Relaxed surfaces of NV2Au3 (P-3m1)

Miller indices refer to the conventional cell with roughly a = 2.9 Å, c = 11.0 Å. A slab's termination, or an adsorbate's site, needn't be the most stable one. Unless it was free, the lattice is the bulk crystal's, which may come from another functional.

A (0001) slab (3 Au, 1 N and 2 V atoms), relaxed in PBEsol with the first 2 atoms held:
6
Lattice="2.9252 0 0 -1.4626 2.5333 0 0 0 23.2589" pbc="T T F"
N 0 0 10.451
V 0 1.689 11.46
Au 0 1.689 7.284
V 1.463 0.844 9.443
Au 1.463 0.844 13.61
Au 0 0 15.951
